Relaxed structures from a DFT study of these cases:
- Ag in place of one Ir atom 0.3 Å below the Al/Ir-terminated IrAl(110) surface
- Ag in place of one Ir atom 2.3 Å below the Al/Ir-terminated IrAl(110) surface
- Ag in place of one Ir atom 4.4 Å below the Al/Ir-terminated IrAl(110) surface

They can include metastable forms, forms that only their symmetry keeps from distorting, and reference structures, such as a clean host or a free molecule. Many lattices were held, and may come from another functional. Learned potentials proposed many of the starting structures, and made any amorphous part.

A slab (1 Ag, 24 Al and 23 Ir atoms), relaxed in rev-vdW-DF2 with the first 16 atoms held:
48
Lattice="7.3646 0 0 -2.4549 6.9434 0 0 0 24.1" pbc="T T F"
Al 3.682 0 5.5
Ir 6.137 0.868 5.5
Al 1.227 1.736 5.5
Ir 3.682 2.604 5.5
Al -1.227 3.472 5.5
Ir 1.227 4.34 5.5
Al 3.682 5.207 5.5
Ir -1.227 6.075 5.5
Al 0 0 7.626
Ir 2.455 0.868 7.626
Al 4.91 1.736 7.626
Ir 0 2.604 7.626
Al 2.455 3.472 7.626
Ir 4.91 4.34 7.626
Al 0 5.207 7.626
Ir 2.455 6.075 7.626
Al 1.227 1.736 9.736
Al -1.227 3.471 9.739
Al 3.681 5.208 9.739
Al 1.228 6.943 9.736
Ir 6.137 0.868 9.755
Ir 3.687 2.61 9.753
Ir 1.227 4.339 9.755
Ir -1.232 6.068 9.753
Ir 2.455 0.867 11.849
Al 4.904 1.738 11.894
Ir 0.002 2.602 11.862
Al 2.459 3.467 11.893
Ir 4.91 4.339 11.867
Al -0.004 5.212 11.893
Ir 2.453 6.077 11.862
Al -2.449 6.941 11.894
Ir 6.137 0.867 13.951
Al 1.22 1.74 14.034
Ir 3.699 2.627 13.978
Al 6.128 3.477 14.041
Ir 1.227 4.338 13.951
Al 3.69 5.201 14.041
Ir -1.245 6.05 13.978
Al 1.234 6.938 14.034
Ir 2.453 0.867 16.02
Ir -0.069 2.65 16.047
Ir 2.521 6.026 16.047
Al -0.006 0.104 16.276
Al 4.913 1.629 16.276
Al 2.352 3.44 16.276
Al 0.1 5.237 16.276
Ag 4.909 4.338 16.37

A slab (1 Ag, 24 Al and 23 Ir atoms), relaxed in rev-vdW-DF2 with the first 16 atoms held:
48
Lattice="7.3646 0 0 -2.4549 6.9434 0 0 0 24.1" pbc="T T F"
Al 3.682 0 5.5
Ir 6.137 0.868 5.5
Al 1.227 1.736 5.5
Ir 3.682 2.604 5.5
Al -1.227 3.472 5.5
Ir 1.227 4.34 5.5
Al 3.682 5.207 5.5
Ir -1.227 6.075 5.5
Al 0 0 7.626
Ir 2.455 0.868 7.626
Al 4.91 1.736 7.626
Ir 0 2.604 7.626
Al 2.455 3.472 7.626
Ir 4.91 4.34 7.626
Al 0 5.207 7.626
Ir 2.455 6.075 7.626
Al 3.68 0.001 9.742
Al 1.229 1.734 9.741
Al -1.226 3.477 9.742
Al 3.687 5.211 9.742
Ir -1.227 6.077 9.745
Ir 6.143 0.867 9.755
Ir 3.684 2.606 9.764
Ir 1.225 4.345 9.755
Al 0 0.006 11.895
Ir 2.462 0.878 11.886
Al 4.921 1.734 11.867
Ir 0.003 2.608 11.874
Al 2.449 3.481 11.867
Ir 4.908 4.337 11.887
Al 0.006 5.209 11.895
Ir 2.458 6.08 11.874
Ir 6.104 0.9 13.954
Ir 1.269 4.318 13.954
Ir -1.223 6.081 13.954
Al 1.18 1.71 14.068
Ag 3.686 2.609 14.067
Al -1.173 3.507 14.068
Al 3.697 5.27 14.068
Al 1.219 6.89 14.067
Ir 2.458 0.871 16.066
Ir 0.004 2.61 16.07
Ir 4.917 4.35 16.067
Ir 2.459 6.081 16.069
Al 0.004 0.007 16.299
Al 0.006 5.213 16.3
Al 4.942 1.721 16.477
Al 2.43 3.497 16.477

A slab (1 Ag, 24 Al and 23 Ir atoms), relaxed in rev-vdW-DF2 with the first 16 atoms held:
48
Lattice="7.3646 0 0 -2.4549 6.9434 0 0 0 24.1" pbc="T T F"
Al 3.682 0 5.5
Ir 6.137 0.868 5.5
Al 1.227 1.736 5.5
Ir 3.682 2.604 5.5
Al -1.227 3.472 5.5
Ir 1.227 4.34 5.5
Al 3.682 5.207 5.5
Ir -1.227 6.075 5.5
Al 0 0 7.626
Ir 2.455 0.868 7.626
Al 4.91 1.736 7.626
Ir 0 2.604 7.626
Al 2.455 3.472 7.626
Ir 4.91 4.34 7.626
Al 0 5.207 7.626
Ir 2.455 6.075 7.626
Al 1.211 1.747 9.713
Al 6.134 3.473 9.745
Al 3.685 5.205 9.745
Al 1.243 6.932 9.713
Ir 6.137 0.868 9.772
Ir 3.683 2.605 9.77
Ir 1.227 4.34 9.772
Ir -1.229 6.074 9.77
Ag 2.455 0.868 11.907
Al 4.95 1.762 11.917
Ir 0.024 2.587 11.879
Al 2.466 3.518 11.917
Ir 4.91 4.339 11.886
Al -0.011 5.161 11.917
Ir 2.431 6.092 11.879
Al 4.87 6.917 11.917
Ir 6.137 0.867 13.973
Ir 3.685 2.607 13.977
Ir 1.228 4.339 13.973
Ir -1.23 6.071 13.977
Al 1.201 1.754 14.125
Al 6.127 3.479 14.101
Al 3.693 5.2 14.101
Al 1.254 6.924 14.125
Ir 2.455 0.868 16.076
Ir -0.012 2.613 16.096
Ir 4.91 4.339 16.118
Ir 2.469 6.066 16.096
Al 0.001 0.004 16.346
Al 4.91 1.731 16.346
Al 2.452 3.469 16.346
Al 0.005 5.209 16.346
